Relaxed structures: Fm-3m Al(111) on P-6m2 GaSe(0001)

7 cells of Al(111) on 4 of GaSe(0001), with [12-3] along [11-20]; the film is strained by +1.1% and +1.1% in the plane and −0.6% along its normal. The learned potential PET-MAD placed the film on the substrate, for up to three pairs of terminations. DFT then relaxed up to 6 Å on each side of the interface, with the rest of the substrate held and the rest of the film rigid, and the same atoms of each slab alone.

The interface (Al42Ga32Se32), relaxed in r2SCAN+rVV10:
106
Lattice="7.5196 0 0 -3.7598 6.5122 0 0 0 57.6" pbc="T T F"
Se -0.001 0.003 7.105
Se 3.759 0.003 7.105
Se -1.881 3.259 7.105
Se 1.879 3.259 7.105
Ga -0.002 2.173 8.267
Ga 3.758 2.173 8.267
Ga -1.882 5.429 8.267
Ga 1.878 5.429 8.267
Ga 0.001 2.171 10.707
Ga 3.761 2.171 10.707
Ga -1.879 5.427 10.707
Ga 1.881 5.427 10.707
Se 0 0 11.868
Se 3.76 0 11.868
Se -1.88 3.256 11.868
Se 1.88 3.256 11.868
Se 1.88 1.085 15.135
Se 5.64 1.085 15.135
Se 0 4.341 15.135
Se 3.76 4.341 15.135
Ga 0 0 16.294
Ga 3.76 0 16.294
Ga -1.88 3.256 16.294
Ga 1.88 3.256 16.294
Ga 0 0 18.726
Ga 3.76 0 18.726
Ga -1.88 3.256 18.726
Ga 1.88 3.256 18.726
Se 1.88 1.085 19.884
Se 5.64 1.085 19.884
Se 0 4.341 19.884
Se 3.76 4.341 19.884
Se 0 0 23.151
Se 3.76 0 23.151
Se -1.88 3.256 23.151
Se 1.88 3.256 23.151
Ga 0 2.171 24.308
Ga 3.76 2.171 24.308
Ga -1.88 5.427 24.308
Ga 1.88 5.427 24.308
Ga 0 2.171 26.739
Ga 3.76 2.171 26.739
Ga -1.88 5.427 26.739
Ga 1.88 5.427 26.739
Se 0 0 27.897
Se 3.76 0 27.897
Se -1.88 3.256 27.897
Se 1.88 3.256 27.897
Se 1.88 1.085 31.163
Se 5.64 1.085 31.163
Se 0 4.341 31.163
Se 3.76 4.341 31.163
Ga 0.002 0.001 32.312
Ga 3.759 0 32.313
Ga -1.88 3.257 32.31
Ga 1.879 3.256 32.31
Ga -0.001 0.005 34.737
Ga 3.76 0 34.738
Ga 1.875 3.261 34.732
Ga 5.632 3.258 34.732
Se 1.885 1.094 35.903
Se 5.639 1.089 35.897
Se -0.007 4.335 35.899
Se 3.751 4.347 35.897
Al 7.001 0.609 39.21
Al 2.166 1.547 39.157
Al 4.845 2.477 39.208
Al 0.012 3.395 39.182
Al 2.69 4.337 39.191
Al -2.132 5.268 39.206
Al 0.552 6.198 39.217
Al 1.073 0.311 41.519
Al 3.75 1.241 41.521
Al -1.078 2.172 41.521
Al 1.609 3.096 41.512
Al 4.291 4.031 41.518
Al -0.541 4.955 41.521
Al 2.144 5.889 41.527
Al 2.668 0.009 43.83
Al 5.353 0.939 43.83
Al 0.519 1.87 43.83
Al 3.205 2.8 43.83
Al -1.629 3.73 43.83
Al 1.056 4.66 43.83
Al 3.742 5.591 43.83
Al 6.965 0.629 46.112
Al 2.131 1.56 46.112
Al 4.816 2.49 46.112
Al -0.018 3.42 46.112
Al 2.668 4.35 46.112
Al -2.166 5.281 46.112
Al 0.519 6.211 46.112
Al 1.06 0.315 48.391
Al 3.746 1.245 48.391
Al -1.088 2.175 48.391
Al 1.597 3.106 48.391
Al 4.283 4.036 48.391
Al -0.551 4.966 48.391
Al 2.134 5.897 48.391
Al 5.356 0.928 50.695
Al 0.522 1.859 50.695
Al 3.207 2.789 50.695
Al -1.627 3.719 50.695
Al 1.059 4.65 50.695
Al 3.744 5.58 50.695
Al -1.09 6.51 50.695

The strained slab of Fm-3m Al(111) alone (Al42), relaxed in r2SCAN+rVV10:
42
Lattice="7.5196 0 0 -3.7598 6.5122 0 0 0 25.6" pbc="T T F"
Al 7.013 0.612 7.03
Al 2.179 1.542 7.03
Al 4.865 2.473 7.03
Al 0.031 3.403 7.03
Al 2.716 4.333 7.03
Al -2.118 5.264 7.03
Al 0.568 6.194 7.03
Al 1.084 0.304 9.351
Al 3.769 1.235 9.351
Al -1.065 2.165 9.351
Al 1.621 3.095 9.351
Al 4.306 4.026 9.351
Al -0.528 4.956 9.351
Al 2.158 5.886 9.351
Al 2.691 0.001 11.659
Al 5.377 0.931 11.659
Al 0.543 1.862 11.659
Al 3.228 2.792 11.659
Al -1.606 3.722 11.659
Al 1.08 4.652 11.659
Al 3.765 5.583 11.659
Al 6.988 0.621 13.941
Al 2.154 1.552 13.941
Al 4.84 2.482 13.941
Al 0.006 3.412 13.941
Al 2.691 4.342 13.941
Al -2.143 5.273 13.941
Al 0.543 6.203 13.941
Al 1.084 0.307 16.22
Al 3.769 1.237 16.22
Al -1.065 2.167 16.22
Al 1.621 3.098 16.22
Al 4.306 4.028 16.22
Al -0.528 4.958 16.22
Al 2.158 5.888 16.22
Al 5.379 0.92 18.524
Al 0.545 1.851 18.524
Al 3.231 2.781 18.524
Al -1.603 3.711 18.524
Al 1.082 4.642 18.524
Al 3.768 5.572 18.524
Al -1.066 6.502 18.524

The interface (Al42Ga32Se32), relaxed in r2SCAN+rVV10:
106
Lattice="7.5196 0 0 -3.7598 6.5122 0 0 0 57.6" pbc="T T F"
Se 1.879 1.089 7.099
Se 5.638 1.089 7.099
Se -0.001 4.345 7.099
Se 3.759 4.345 7.099
Ga 3.757 0.003 8.261
Ga 7.517 0.003 8.261
Ga 1.877 3.259 8.261
Ga 5.637 3.259 8.261
Ga 0.001 0 10.702
Ga 3.761 0 10.702
Ga -1.879 3.256 10.702
Ga 1.881 3.256 10.702
Se 1.88 1.085 11.863
Se 5.64 1.085 11.863
Se 0 4.341 11.863
Se 3.76 4.341 11.863
Se 0 0 15.13
Se 3.76 0 15.13
Se -1.88 3.256 15.13
Se 1.88 3.256 15.13
Ga 0 2.171 16.287
Ga 3.76 2.171 16.287
Ga -1.88 5.427 16.287
Ga 1.88 5.427 16.287
Ga 0 2.171 18.718
Ga 3.76 2.171 18.718
Ga -1.88 5.427 18.718
Ga 1.88 5.427 18.718
Se 0 0 19.876
Se 3.76 0 19.876
Se -1.88 3.256 19.876
Se 1.88 3.256 19.876
Se 1.88 1.085 23.142
Se 5.64 1.085 23.142
Se 0 4.341 23.142
Se 3.76 4.341 23.142
Ga 0 0 24.301
Ga 3.76 0 24.301
Ga -1.88 3.256 24.301
Ga 1.88 3.256 24.301
Ga 0 0 26.733
Ga 3.76 0 26.733
Ga -1.88 3.256 26.733
Ga 1.88 3.256 26.733
Se 1.88 1.085 27.891
Se 5.64 1.085 27.891
Se 0 4.341 27.891
Se 3.76 4.341 27.891
Se 0 0 31.158
Se 3.76 0 31.158
Se -1.88 3.256 31.158
Se 1.88 3.256 31.158
Ga -0.001 2.172 32.306
Ga 3.761 2.171 32.306
Ga -1.88 5.425 32.306
Ga 1.88 5.427 32.303
Ga -0.004 2.171 34.731
Ga 3.755 2.171 34.731
Ga -1.886 5.428 34.73
Ga 1.875 5.428 34.723
Se 3.757 0 35.888
Se 1.875 3.26 35.89
Se 5.636 3.257 35.901
Se 3.753 6.511 35.89
Al -1.861 3.259 39.15
Al 5.129 0.473 39.202
Al 0.291 1.406 39.209
Al 2.976 2.319 39.208
Al 0.817 4.198 39.204
Al 3.507 5.11 39.204
Al -1.334 6.049 39.21
Al 6.713 0.16 41.522
Al 1.877 1.094 41.528
Al 4.569 2.027 41.517
Al -0.274 2.956 41.517
Al 2.416 3.885 41.52
Al -2.416 4.808 41.518
Al 0.268 5.746 41.521
Al 3.477 0.794 43.83
Al 6.162 1.724 43.83
Al 1.328 2.654 43.83
Al 4.014 3.584 43.83
Al -0.82 4.515 43.83
Al 1.865 5.445 43.83
Al -2.969 6.375 43.83
Al 5.088 0.483 46.112
Al 0.254 1.414 46.112
Al 2.939 2.344 46.112
Al 5.625 3.274 46.112
Al 0.791 4.205 46.112
Al 3.477 5.135 46.112
Al -1.357 6.065 46.112
Al 6.703 0.169 48.391
Al 1.869 1.099 48.391
Al 4.555 2.03 48.391
Al -0.279 2.96 48.391
Al 2.406 3.89 48.391
Al -2.428 4.82 48.391
Al 0.258 5.751 48.391
Al 3.479 0.783 50.695
Al 6.165 1.713 50.695
Al 1.331 2.643 50.695
Al 4.016 3.574 50.695
Al -0.818 4.504 50.695
Al 1.868 5.434 50.695
Al -2.966 6.365 50.695
